Relaxed point defects in Bi2Sn2O7 (Cc)

Each is one defect in a periodic cell, named by the atoms that it adds and removes. Nearby atoms may have rearranged, and its site needn't be the most stable one. Unless it was free, the lattice is the bulk crystal's, which may come from another functional.

One interstitial Bi atom (Bi25O84Sn24, charge +5), loosely relaxed in r2SCAN:
133
Lattice="6.6002 11.3448 -0.0012 6.6002 -11.3448 -0.0012 -4.5139 0 -12.3813" pbc="T T T"
Sn 5.428 -1.862 -12.37
Sn 5.343 5.675 -12.382
Sn 2.096 7.552 -12.381
Sn -1.192 1.89 -12.294
O 3.378 -5.923 -12.167
O 3.392 -1.592 -12.052
O 3.399 9.143 -12.065
O 3.396 1.593 -12.007
O 3.342 5.96 -11.956
O 3.382 -9.027 -11.892
O -0.678 -3.781 -11.878
O 5.983 0.038 -11.844
O -0.593 3.827 -11.846
O 5.824 -5.206 -10.551
O 1.625 -7.546 -10.466
O -0.849 -1.661 -10.468
O 1.831 0.018 -10.364
O 5.722 2.225 -10.418
O 1.724 7.752 -10.359
O 2.279 -4.088 -10.262
O 5.632 -2.136 -10.319
O -0.878 1.431 -10.302
O 5.628 5.37 -10.342
O 8.57 0.119 -10.184
O 2.049 3.841 -9.999
Bi 2.775 -9.248 -9.681
Bi -0.276 -3.714 -9.683
Bi -0.097 4.285 -9.671
Bi 6.347 0.108 -9.635
Sn 0.043 -0.206 -9.432
Sn 6.523 -3.703 -9.332
Sn 6.481 3.797 -9.322
Bi 2.938 9.357 -9.155
Bi 3.22 -1.906 -9.058
Bi 2.945 1.795 -9.143
Bi 3.325 5.526 -9.097
Bi 2.972 -5.493 -8.862
O 4.112 -7.174 -8.722
O 4.362 7.653 -8.648
O 4.203 -0.025 -8.513
O 4.7 -3.859 -8.273
O 0.971 -1.643 -8.306
O 7.521 2.287 -8.325
O 4.731 3.856 -8.285
O 0.776 6.012 -8.323
O 0.961 -6.134 -8.173
O 7.514 -2.314 -8.198
O -1.609 -0.104 -8.155
O 0.874 1.343 -8.151
Bi -1.308 2.028 -7.89
O 3.021 -2.354 -6.823
O 9.637 -1.668 -6.759
O 9.776 1.386 -6.754
O 3.073 2.2 -6.788
O 2.994 5.199 -6.838
O 3.022 -5.284 -6.607
O 0.351 -3.854 -6.592
O 7.024 -0.01 -6.591
O 0.32 3.645 -6.595
Sn 1.077 -1.941 -6.251
Sn 7.808 1.871 -6.297
Sn 1.039 5.568 -6.3
Sn 4.418 -3.692 -6.166
Sn 7.673 -1.939 -6.165
Bi 4.798 0.132 -6.159
Sn 4.372 3.729 -6.224
Bi 4.708 7.541 -6.208
Sn 1.204 1.825 -6.063
Sn 7.585 5.602 -6.105
Sn 4.332 11.113 -6.133
Bi 4.319 -7.115 -5.965
O 5.772 2.227 -5.96
O -0.835 1.309 -5.872
O 5.637 -5.346 -5.849
O 5.659 -2.156 -5.807
O -0.929 -1.732 -5.768
O 5.606 5.302 -5.784
O 8.187 -3.873 -5.687
O 8.441 3.767 -5.699
O 1.757 -0.087 -5.635
O 8.039 -6.074 -4.294
O 8.066 1.539 -4.262
O 3.959 -3.937 -4.198
O 1.429 -2.253 -4.241
O 10.579 -0.219 -4.155
O 3.934 3.502 -4.241
O 7.86 -1.565 -4.147
O 1.261 2.175 -4.077
O 7.813 6.009 -4.125
O 4.367 -7.369 -3.857
O 4.477 0.029 -3.859
O 4.377 7.568 -3.939
Bi 8.748 -4.099 -3.458
Bi 2.16 -0.31 -3.361
Bi 8.708 3.422 -3.219
Sn 2.188 -3.798 -3.136
Sn 8.796 -0.035 -3.129
Sn 2.22 3.755 -3.139
Bi 5.196 9.544 -2.981
Bi 5.725 -9.32 -2.93
Bi 5.705 -1.697 -2.934
Bi 5.175 2.011 -2.876
Bi 5.713 5.836 -2.921
Bi 5.196 -5.487 -2.848
O 0.018 0.028 -2.397
O 6.653 3.791 -2.267
O 3.065 5.369 -2.176
O 7.026 -7.657 -2.107
O 6.707 -3.752 -2.149
O 3.05 -2.204 -2.123
O 7.018 -0.069 -2.08
O 9.599 1.572 -2.088
O 3.171 -5.204 -2.004
O 9.816 -1.43 -1.992
O 7.026 7.473 -2.049
O 3.194 2.385 -1.93
O 5.273 -9.029 -0.661
O 5.213 -6.049 -0.579
O 5.289 -1.478 -0.608
O 5.271 6.091 -0.632
O 5.268 1.502 -0.519
O 5.319 9.128 -0.507
O 9.227 -3.746 -0.414
O 2.562 0.027 -0.377
O 9.159 3.793 -0.442
Sn 3.312 5.667 -0.169
Sn 6.595 -7.489 -0.11
Sn 3.327 -1.88 -0.126
Bi 0.289 -0.222 -0.094
Sn 9.924 1.913 -0.072
Bi 7.069 -3.736 -0.036
Sn 6.638 0.019 -0.035
Bi 6.917 3.744 -0.004

One interstitial Bi atom (Bi25O84Sn24, charge +3), loosely relaxed in r2SCAN:
133
Lattice="6.6002 11.3448 -0.0012 6.6002 -11.3448 -0.0012 -4.5139 0 -12.3813" pbc="T T T"
Sn 5.432 -1.889 -12.379
Bi 2.414 3.818 -12.376
Sn 5.386 5.674 -12.363
Sn 2.097 7.555 -12.366
Sn -1.186 1.898 -12.265
O 3.411 -1.537 -12.077
O 3.421 9.128 -12.055
O 3.401 1.61 -11.968
O 3.368 5.974 -11.965
O 3.377 -9.086 -11.863
O 3.401 -6.04 -11.871
O -0.609 -3.789 -11.854
O 5.964 0.031 -11.855
O -0.591 3.836 -11.816
O 5.794 -5.202 -10.483
O 1.663 -7.55 -10.414
O -0.845 -1.662 -10.433
O 1.807 0.064 -10.371
O 5.756 2.226 -10.412
O 5.674 -2.143 -10.344
O -0.873 1.441 -10.276
O 5.64 5.332 -10.343
O 1.737 7.74 -10.341
O 2.019 -3.554 -10.185
O 8.594 0.085 -10.202
O 2.046 3.888 -10.021
Bi 2.82 -9.334 -9.599
Bi -0.183 -3.676 -9.616
Bi 6.331 0.074 -9.643
Bi -0.089 4.279 -9.636
Bi 2.915 -5.738 -9.449
Sn 0.044 -0.198 -9.394
Sn 6.539 -3.689 -9.296
Sn 6.471 3.786 -9.277
Bi 2.952 1.754 -9.211
Bi 3.339 5.543 -9.064
Bi 2.98 9.337 -9.113
Bi 3.245 -2.027 -9.002
O 4.117 -7.286 -8.651
O 4.271 0.093 -8.541
O 4.273 7.643 -8.525
O 0.945 -1.644 -8.267
O 7.535 2.263 -8.309
O 4.724 3.85 -8.252
O 0.801 6.022 -8.295
O 0.95 -6.131 -8.222
O 4.779 -3.689 -8.225
O 7.54 -2.298 -8.181
O -1.607 -0.098 -8.125
O 0.933 1.305 -8.114
Bi -1.236 2.079 -7.814
O 3.002 -2.366 -6.765
O 3.004 5.21 -6.797
O 9.634 -1.643 -6.713
O 9.784 1.397 -6.745
O 3.144 2.162 -6.709
O 0.322 -3.831 -6.604
O 7.017 -0.01 -6.578
O 0.426 3.62 -6.625
O 3.031 -5.267 -6.545
Sn 7.814 1.86 -6.283
Sn 1.036 5.567 -6.271
Sn 4.415 -3.712 -6.167
Sn 1.068 -1.936 -6.222
Sn 7.664 -1.935 -6.155
Bi 4.752 0.214 -6.197
Sn 4.385 3.751 -6.193
Sn 7.623 5.64 -6.181
Bi 4.692 7.538 -6.167
Bi 4.172 -7.053 -6.075
Sn 4.349 11.133 -6.117
Sn 1.255 1.813 -6.041
O 5.641 -5.361 -5.856
O 5.783 2.238 -5.939
O -0.789 1.29 -5.801
O 5.639 5.312 -5.784
O 8.186 -3.864 -5.658
O 5.67 -2.185 -5.684
O -0.93 -1.72 -5.717
O 8.418 3.776 -5.718
O 1.785 -0.097 -5.601
O 8.023 -6.073 -4.26
O 8.088 1.554 -4.255
O 3.994 -3.914 -4.16
O 1.428 -2.259 -4.211
O 3.959 3.564 -4.199
O 7.851 -1.525 -4.138
O 10.574 -0.196 -4.14
O 1.285 2.188 -4.057
O 7.8 6.034 -4.149
O 4.311 -7.364 -3.906
O 4.42 0.123 -3.904
O 4.452 7.589 -3.873
Bi 8.707 -4.094 -3.402
Bi 2.182 -0.313 -3.33
Bi 8.733 3.45 -3.219
Sn 2.206 -3.808 -3.122
Bi 5.744 -1.719 -3.105
Sn 8.802 -0.01 -3.103
Sn 2.232 3.762 -3.11
Bi 5.736 -9.305 -2.964
Bi 5.21 9.554 -2.981
Bi 5.207 -5.508 -2.889
Bi 5.189 2.013 -2.851
Bi 5.741 5.853 -2.939
O 6.675 -3.686 -2.411
O 0.028 0.086 -2.394
O 6.661 3.806 -2.252
O 7.046 -7.665 -2.077
O 3.047 -2.21 -2.092
O 7.013 -0.037 -2.085
O 9.604 1.593 -2.073
O 2.964 5.374 -2.086
O 3.186 -5.212 -1.989
O 9.813 -1.437 -1.997
O 7.044 7.455 -2.029
O 3.2 2.391 -1.904
O 5.281 -9.042 -0.642
O 5.242 -6.082 -0.563
O 5.255 6.095 -0.59
O 5.347 -1.54 -0.535
O 5.255 1.489 -0.52
O 5.325 9.12 -0.515
O 9.171 -3.748 -0.379
O 9.172 3.802 -0.434
O 2.602 0.014 -0.349
Sn 6.609 -7.528 -0.091
Bi 6.887 -3.507 -0.059
Sn 3.358 -1.9 -0.099
Bi 0.324 -0.212 -0.079
Sn 9.929 1.92 -0.058
Sn 3.279 5.697 -0.105
Sn 6.64 0.043 -0.041

One interstitial Bi atom (Bi25O84Sn24, charge +4, atomic moments summing to 0.9 μB), loosely relaxed in r2SCAN:
133
Lattice="6.6002 11.3448 -0.0012 6.6002 -11.3448 -0.0012 -4.5139 0 -12.3813" pbc="T T T"
Sn 5.376 5.682 -12.363
Sn 2.09 7.554 -12.377
Sn -1.202 1.904 -12.264
O 3.396 -1.533 -12.08
O 3.408 9.13 -12.061
O 3.39 1.612 -11.95
O 3.359 5.972 -11.969
O 3.358 -9.083 -11.857
O 3.383 -6.037 -11.844
O -0.62 -3.785 -11.848
O 5.96 0.028 -11.85
O -0.605 3.845 -11.823
O 5.787 -5.194 -10.485
O 1.647 -7.549 -10.419
O -0.865 -1.66 -10.431
O 1.777 0.085 -10.389
O 5.725 2.222 -10.4
O 1.732 7.747 -10.352
O 5.652 -2.148 -10.348
O -0.907 1.451 -10.268
O 5.624 5.342 -10.336
O 8.642 0.03 -10.151
O 2.188 -3.811 -10.041
O 2.096 3.845 -10.007
Bi -0.058 4.291 -9.652
Bi 2.834 -9.394 -9.576
Bi -0.226 -3.687 -9.591
Bi 6.331 0.067 -9.633
Bi 2.884 -5.785 -9.482
Sn 0.031 -0.194 -9.4
Sn 6.545 -3.688 -9.299
Sn 6.459 3.782 -9.284
Bi 2.953 1.741 -9.249
Bi 3.349 5.527 -9.062
Bi 2.967 9.344 -9.137
Bi 3.296 -2.045 -8.975
O 4.191 -7.276 -8.657
O 4.294 0.029 -8.544
O 4.363 7.623 -8.545
O 0.932 -1.652 -8.285
O 7.525 2.267 -8.318
O 0.802 6.024 -8.301
O 0.967 -6.118 -8.247
O 4.797 -3.651 -8.207
O 7.534 -2.28 -8.196
O 4.723 3.859 -8.25
O -1.616 -0.068 -8.131
O 0.909 1.331 -8.129
Bi -1.22 2.09 -7.815
O 3.011 -2.347 -6.767
O 9.774 1.404 -6.777
O 3 5.21 -6.799
O 9.634 -1.64 -6.729
O 3.143 2.168 -6.714
O 0.323 -3.824 -6.621
O 7.016 -0.002 -6.583
O 0.413 3.628 -6.633
O 3.038 -5.262 -6.546
Sn 7.809 1.871 -6.285
Sn 1.034 5.581 -6.273
Sn 4.418 -3.706 -6.151
Sn 1.065 -1.926 -6.234
Sn 7.664 -1.929 -6.163
Bi 4.764 0.216 -6.193
Sn 4.384 3.756 -6.189
Sn 7.63 5.652 -6.184
Bi 4.697 7.542 -6.173
Sn 4.338 11.139 -6.123
Bi 4.206 -7.046 -6.029
Sn 1.257 1.821 -6.047
O 5.782 2.248 -5.935
O 5.647 -5.35 -5.849
O -0.804 1.309 -5.82
O 5.644 5.319 -5.801
O 8.187 -3.855 -5.669
O 5.67 -2.171 -5.681
O -0.935 -1.715 -5.737
O 8.416 3.788 -5.726
O 1.774 -0.089 -5.613
O 8.02 -6.066 -4.263
O 8.094 1.563 -4.259
O 3.997 -3.903 -4.152
O 1.427 -2.254 -4.223
O 3.954 3.574 -4.196
O 7.8 6.043 -4.154
O 7.844 -1.523 -4.142
O 10.568 -0.186 -4.147
O 1.272 2.201 -4.065
O 4.371 -7.381 -3.868
O 4.46 0.105 -3.889
O 4.459 7.579 -3.864
Bi 8.723 -4.097 -3.404
Bi 2.177 -0.321 -3.335
Bi 8.738 3.449 -3.216
Sn 2.205 -3.801 -3.127
Bi 5.739 -1.706 -3.109
Sn 8.796 -0.01 -3.11
Sn 2.222 3.767 -3.113
Bi 5.735 -9.305 -2.953
Bi 5.757 5.856 -2.952
Bi 5.205 9.558 -2.982
Bi 5.207 -5.508 -2.869
Bi 5.178 2.016 -2.842
O 0.058 0.059 -2.374
O 6.714 -3.695 -2.315
O 6.693 3.793 -2.258
O 7.034 -7.658 -2.077
O 3.031 -2.2 -2.094
O 7 -0.026 -2.092
O 9.584 1.594 -2.065
O 2.932 5.384 -2.078
O 3.184 -5.209 -1.989
O 9.807 -1.435 -2.006
O 7.039 7.46 -2.039
O 3.183 2.395 -1.905
O 5.262 -9.043 -0.643
O 5.238 -6.075 -0.563
O 5.249 6.096 -0.598
O 5.334 -1.533 -0.533
O 5.24 1.497 -0.522
O 5.312 9.116 -0.525
O 9.151 -3.745 -0.391
O 2.59 0.018 -0.35
O 9.168 3.803 -0.426
Sn 6.59 -7.54 -0.095
Sn 9.878 -5.639 -0.106
Bi 6.894 -3.502 -0.086
Sn 3.346 -1.898 -0.099
Bi 0.321 -0.213 -0.087
Sn 9.918 1.915 -0.051
Sn 9.934 -1.881 -0.006
Sn 6.625 0.05 -0.049
Bi 6.931 3.825 -0.003

One interstitial Bi atom (Bi25O84Sn24, charge +2, atomic moments summing to 0.8 μB), loosely relaxed in r2SCAN:
133
Lattice="6.6002 11.3448 -0.0012 6.6002 -11.3448 -0.0012 -4.5139 0 -12.3813" pbc="T T T"
Sn 5.438 -1.878 -12.381
Bi 2.416 3.785 -12.369
Sn 5.374 5.687 -12.373
Sn 2.094 7.542 -12.362
Sn -1.187 1.91 -12.274
O 3.425 -1.524 -12.09
O 3.433 9.106 -12.108
O 3.403 1.62 -11.994
O 3.361 5.969 -11.968
O 3.396 -9.025 -11.933
O 3.403 -6.01 -11.906
O -0.603 -3.791 -11.866
O 5.969 0.042 -11.852
O -0.577 3.832 -11.795
O 1.596 -7.347 -10.458
O 5.801 -5.204 -10.467
O -0.837 -1.675 -10.434
O 1.815 0.047 -10.38
O 5.764 2.25 -10.414
O 5.665 -2.13 -10.34
O -0.872 1.391 -10.298
O 5.563 5.345 -10.339
O 1.737 7.73 -10.347
O 2.111 -3.541 -10.187
O 8.739 -0.226 -10.13
O 2.077 3.835 -9.991
Bi 2.605 -9.428 -9.763
Bi -0.15 -3.677 -9.608
Bi 6.327 0.089 -9.634
Bi -0.075 4.282 -9.559
Bi 2.907 -5.731 -9.463
Sn 0.064 -0.215 -9.38
Sn 6.554 -3.679 -9.296
Sn 6.454 3.825 -9.277
Bi 2.914 1.773 -9.166
Bi 3.383 5.549 -9.094
Bi 3.285 -2.024 -9
Bi 3.017 9.337 -9.049
O 4.17 -7.274 -8.674
O 4.361 0.093 -8.543
O 4.438 7.526 -8.464
O 0.935 -1.681 -8.263
O 7.453 2.315 -8.252
O 0.789 6.04 -8.279
O 0.929 -6.095 -8.208
O 4.805 -3.628 -8.2
O 7.541 -2.287 -8.168
O 0.928 1.298 -8.159
O 4.706 3.863 -8.247
O -1.635 -0.247 -8.133
Bi -1.584 1.977 -8.042
O 3.027 5.255 -6.784
O 3.007 -2.339 -6.747
O 9.629 -1.641 -6.679
O 9.729 1.328 -6.727
O 3.063 2.202 -6.72
O 0.347 -3.835 -6.567
O 6.986 -0.001 -6.567
O 0.371 3.707 -6.622
O 3.067 -5.288 -6.521
Sn 7.785 1.872 -6.263
Sn 1.06 5.602 -6.261
Sn 4.404 -3.704 -6.153
Sn 1.065 -1.928 -6.211
Bi 4.739 0.216 -6.197
Sn 4.357 3.753 -6.191
Sn 7.658 5.629 -6.169
Bi 4.726 7.476 -6.165
Bi 4.337 -7.07 -6.084
Sn 7.657 -1.923 -6.143
Sn 1.108 1.843 -6.123
Sn 4.368 11.119 -6.084
O 5.739 2.234 -5.901
O 5.663 -5.322 -5.827
O -0.882 1.331 -5.834
O 5.656 5.294 -5.78
O 5.665 -2.174 -5.654
O -0.925 -1.736 -5.675
O 8.418 3.765 -5.692
O 8.189 -3.843 -5.638
O 1.712 -0.061 -5.62
O 8.042 -6.055 -4.252
O 1.433 -2.237 -4.202
O 8.07 1.561 -4.235
O 3.957 3.578 -4.194
O 3.994 -3.879 -4.148
O 7.841 -1.508 -4.131
O 10.57 -0.199 -4.116
O 1.25 2.21 -4.109
O 7.814 6.041 -4.139
O 4.404 -7.421 -3.903
O 4.464 0.113 -3.899
O 4.48 7.555 -3.816
Bi 8.728 -4.103 -3.375
Bi 2.163 -0.276 -3.364
Bi 8.755 3.465 -3.246
Sn 2.208 -3.787 -3.115
Bi 5.73 -1.724 -3.121
Sn 8.797 -0.007 -3.089
Sn 2.223 3.754 -3.124
Bi 5.731 -9.302 -2.979
Bi 5.215 9.545 -2.99
Bi 5.214 -5.503 -2.889
Bi 5.201 2.007 -2.858
Bi 5.758 5.847 -2.934
O 6.691 -3.715 -2.41
O 0.075 0.041 -2.379
O 6.716 3.772 -2.248
O 7.027 -7.639 -2.108
O 3.058 -2.189 -2.098
O 7.003 -0.022 -2.084
O 9.613 1.598 -2.072
O 2.96 5.358 -2.073
O 3.174 -5.214 -2.002
O 9.815 -1.44 -1.996
O 7.039 7.461 -2.032
O 3.193 2.372 -1.928
O 5.273 -9.008 -0.648
O 5.23 -6.048 -0.603
O 5.256 6.094 -0.599
O 5.355 -1.533 -0.524
O 5.256 1.5 -0.525
O 5.336 9.128 -0.504
O 9.197 -3.745 -0.379
O 9.172 3.81 -0.425
O 2.602 0.014 -0.341
Sn 6.595 -7.489 -0.117
Bi 6.911 -3.501 -0.06
Sn 3.371 -1.899 -0.103
Bi 0.337 -0.275 -0.089
Sn 9.937 1.934 -0.056
Sn 3.292 5.687 -0.089
Sn 6.641 0.048 -0.04

One interstitial Sn atom (Bi24O84Sn25, charge +4), loosely relaxed in r2SCAN:
133
Lattice="6.6002 11.3448 -0.0012 6.6002 -11.3448 -0.0012 -4.5139 0 -12.3813" pbc="T T T"
Sn 5.375 5.662 -12.373
Sn -1.208 1.923 -12.236
O 3.37 -1.556 -12.088
O 3.354 6.023 -12.041
O 3.373 9.15 -11.994
O 3.35 -9.127 -11.858
O 3.397 1.501 -11.862
O 3.387 -6.072 -11.824
O -0.642 -3.801 -11.836
O 5.954 0.031 -11.838
O -0.592 3.849 -11.835
O 1.639 -7.558 -10.388
O 5.706 -5.211 -10.441
O 5.64 -2.151 -10.355
O -0.908 -1.664 -10.397
O 1.746 0.061 -10.422
O 5.589 2.244 -10.358
O 1.68 7.749 -10.394
O 5.585 5.328 -10.342
O -0.858 1.545 -10.196
O 8.665 -0.021 -10.108
O 2.155 3.882 -10.106
O 2.189 -3.904 -10.049
Bi 0.014 4.295 -9.656
Bi -0.207 -3.726 -9.582
Bi 6.317 -0.01 -9.614
Bi 3.087 1.714 -9.588
Bi 2.962 -5.789 -9.47
Bi 2.795 -9.449 -9.392
Sn 0.021 -0.193 -9.409
Sn 6.519 -3.696 -9.298
Sn 6.456 3.794 -9.282
Bi 2.948 9.292 -9.281
Bi 3.26 -2.078 -8.985
Bi 3.385 5.503 -9.008
O 4.273 0.008 -8.643
O 4.372 7.595 -8.562
O 4.482 -7.729 -8.427
O 0.944 -6.091 -8.261
O 0.913 -1.645 -8.295
O 7.459 2.266 -8.293
O 0.798 6.041 -8.299
O 4.789 -3.646 -8.194
O 7.517 -2.259 -8.233
O -1.665 0.116 -8.172
O 4.766 3.921 -8.176
O 0.856 1.357 -8.129
Sn -1.036 2.063 -7.881
O 2.993 -2.354 -6.766
O 9.664 1.421 -6.847
O 0.372 3.62 -6.751
O 2.963 5.181 -6.773
O 9.647 -1.638 -6.712
O 3.038 -5.298 -6.573
O 0.285 -3.807 -6.624
O 6.973 -0.005 -6.586
O 3.172 2.159 -6.57
Sn 1 5.584 -6.275
Sn 1.048 -1.921 -6.243
Sn 7.655 -1.922 -6.198
Sn 10.882 -0.111 -6.158
Bi 4.679 0.279 -6.218
Sn 7.747 1.873 -6.248
Sn 7.613 5.664 -6.22
Bi 4.623 7.709 -6.211
Sn 4.393 -3.734 -6.148
Sn 1.255 1.851 -6.066
Sn 4.371 3.776 -6.134
Bi 4.181 -7.127 -6.007
O -0.902 1.459 -5.932
O 5.747 2.245 -5.885
O 5.619 -5.383 -5.838
O -0.962 -1.632 -5.837
O 8.186 -3.853 -5.695
O 5.677 -2.226 -5.65
O 8.371 3.793 -5.725
O 5.65 5.313 -5.672
O 1.694 -0.069 -5.615
O 7.989 -6.077 -4.266
O 1.402 -2.234 -4.229
O 7.83 -1.513 -4.167
O 10.558 -0.125 -4.165
O 8.079 1.574 -4.237
O 7.79 6.085 -4.183
O 3.967 -3.886 -4.145
O 1.219 2.243 -4.087
O 3.963 3.639 -4.129
O 4.455 0.109 -3.951
O 4.446 7.65 -3.901
O 4.388 -7.427 -3.789
Bi 8.709 -4.107 -3.405
Bi 2.153 -0.312 -3.342
Bi 5.737 -1.734 -3.222
Bi 8.73 3.441 -3.165
Bi 5.755 5.844 -3.19
Sn 2.179 -3.778 -3.113
Sn 8.78 -0.008 -3.12
Sn 2.201 3.769 -3.091
Bi 5.717 -9.285 -2.929
Bi 5.192 -5.518 -2.867
Bi 5.201 9.568 -2.943
Bi 5.163 2.003 -2.826
O 6.714 -3.688 -2.342
O 0.099 0.071 -2.341
O 6.648 3.832 -2.343
O 2.956 -2.177 -2.063
O 6.977 -0.035 -2.11
O 2.887 5.4 -2.063
O 6.984 7.489 -2.082
O 7.019 -7.671 -2.045
O 3.166 -5.201 -1.993
O 9.784 -1.425 -2.019
O 9.535 1.586 -2.031
O 3.153 2.375 -1.897
O 5.242 -9.052 -0.601
O 5.232 -6.092 -0.562
O 5.254 9.094 -0.581
O 5.308 -1.583 -0.493
O 5.209 1.466 -0.526
O 5.283 6.021 -0.483
O 9.146 -3.747 -0.387
O 9.118 3.801 -0.442
O 2.603 0.023 -0.271
Sn 6.588 -7.559 -0.051
Sn 9.863 -5.636 -0.095
Bi 6.859 -3.517 -0.093
Sn 3.32 -1.913 -0.072
Bi 0.361 -0.076 -0.056
Sn 6.579 0.005 -0.088
Bi 6.787 4.087 -0.07
Sn 9.904 -1.872 -0.017
Sn 9.888 1.925 -0.033
Sn 6.574 7.596 -0.049

One interstitial Sn atom (Bi24O84Sn25, charge +2), loosely relaxed in r2SCAN:
133
Lattice="6.6002 11.3448 -0.0012 6.6002 -11.3448 -0.0012 -4.5139 0 -12.3813" pbc="T T T"
Bi 2.394 3.862 -12.374
Sn 5.388 5.664 -12.371
Sn 2.088 7.563 -12.376
Sn -1.188 1.896 -12.28
O 3.413 -1.516 -12.1
O 3.365 5.976 -11.983
O 3.403 9.139 -12.037
O 3.376 -9.111 -11.859
O 3.389 -6.059 -11.898
O -0.615 -3.798 -11.863
O 5.978 0.03 -11.851
O 3.396 1.604 -11.93
O -0.623 3.835 -11.81
O 5.723 -5.197 -10.466
O 1.669 -7.538 -10.407
O -0.887 -1.676 -10.416
O 1.794 0.063 -10.38
O 5.754 2.225 -10.403
O 5.632 5.326 -10.355
O 1.719 7.732 -10.354
O 5.671 -2.144 -10.35
O -0.857 1.397 -10.339
O 2.013 -3.437 -10.227
O 8.716 0.066 -10.104
O 2.043 3.827 -9.998
Bi -0.185 -3.683 -9.608
Bi 6.377 0.097 -9.63
Bi -0.172 4.235 -9.596
Bi 2.935 -9.322 -9.455
Bi 2.866 -5.704 -9.538
Sn 0.025 -0.201 -9.4
Sn 6.528 -3.704 -9.3
Bi 2.934 1.758 -9.278
Sn 6.478 3.788 -9.282
Bi 3.321 5.524 -9.054
Bi 2.976 9.339 -9.139
Bi 3.263 -2.006 -8.994
O 4.114 -7.159 -8.684
O 4.346 0.1 -8.551
O 4.309 7.599 -8.516
O 0.929 -1.639 -8.259
O 7.542 2.276 -8.298
O 0.79 6.015 -8.289
O 0.912 -6.112 -8.223
O 4.781 -3.643 -8.212
O 7.535 -2.303 -8.192
O 4.727 3.861 -8.248
O -1.602 -0.054 -8.12
O 0.937 1.303 -8.111
Sn -1.114 2.026 -7.774
O 3 -2.358 -6.751
O 3.012 5.228 -6.795
O 9.639 -1.645 -6.718
O 9.713 1.362 -6.747
O 3.168 2.153 -6.686
O 0.317 -3.82 -6.598
O 6.984 -0.019 -6.589
O 0.497 3.63 -6.572
O 3.02 -5.272 -6.547
Sn 7.788 1.85 -6.269
Sn 1.037 5.579 -6.261
Bi 4.197 -7.105 -6.168
Sn 4.4 -3.735 -6.167
Sn 1.063 -1.927 -6.214
Sn 7.665 -1.934 -6.172
Bi 4.716 0.239 -6.22
Sn 4.386 3.765 -6.192
Sn 7.621 5.644 -6.192
Bi 4.688 7.558 -6.174
Sn 4.336 11.158 -6.128
Sn 1.276 1.814 -6.029
O 5.634 -5.38 -5.885
O 5.768 2.238 -5.93
O -0.78 1.297 -5.818
O 5.641 5.315 -5.761
O 8.198 -3.857 -5.653
O -0.939 -1.705 -5.729
O 8.402 3.773 -5.729
O 5.68 -2.222 -5.646
O 1.794 -0.096 -5.592
O 8.02 -6.059 -4.241
O 3.992 -3.91 -4.156
O 1.419 -2.258 -4.201
O 7.841 -1.504 -4.155
O 8.058 1.57 -4.234
O 3.956 3.586 -4.199
O 7.795 6.036 -4.154
O 10.563 -0.173 -4.143
O 1.291 2.181 -4.041
O 4.382 -7.453 -3.924
O 4.45 0.118 -3.897
O 4.48 7.589 -3.851
Bi 8.717 -4.102 -3.377
Bi 2.184 -0.324 -3.303
Bi 5.741 -1.745 -3.197
Bi 8.758 3.464 -3.236
Sn 2.206 -3.815 -3.124
Sn 8.792 -0.001 -3.101
Sn 2.232 3.764 -3.104
Bi 5.744 -9.306 -2.986
Bi 5.751 5.851 -2.966
Bi 5.212 9.567 -2.965
Bi 5.208 -5.554 -2.906
Bi 5.21 2.002 -2.854
O 6.672 -3.721 -2.448
O 0.073 0.058 -2.349
O 6.699 3.801 -2.253
O 7.04 -7.67 -2.076
O 3.03 -2.224 -2.08
O 6.997 -0.034 -2.095
O 9.58 1.602 -2.061
O 2.962 5.376 -2.078
O 3.179 -5.242 -2.005
O 9.809 -1.423 -2.002
O 7.041 7.451 -2.034
O 3.205 2.385 -1.916
O 5.27 -9.059 -0.639
O 5.232 -6.11 -0.587
O 5.26 6.076 -0.569
O 5.335 -1.54 -0.487
O 5.257 1.495 -0.55
O 5.308 9.104 -0.54
O 9.164 -3.74 -0.401
O 2.596 0.007 -0.39
O 9.156 3.795 -0.415
Sn 6.598 -7.562 -0.08
Sn 9.872 -5.639 -0.094
Bi 6.848 -3.451 -0.08
Sn 3.34 -1.908 -0.088
Sn 6.631 0.051 -0.054
Sn 9.944 -1.886 -0.001
Bi 0.344 -0.137 -0.036
Sn 9.921 1.916 -0.048
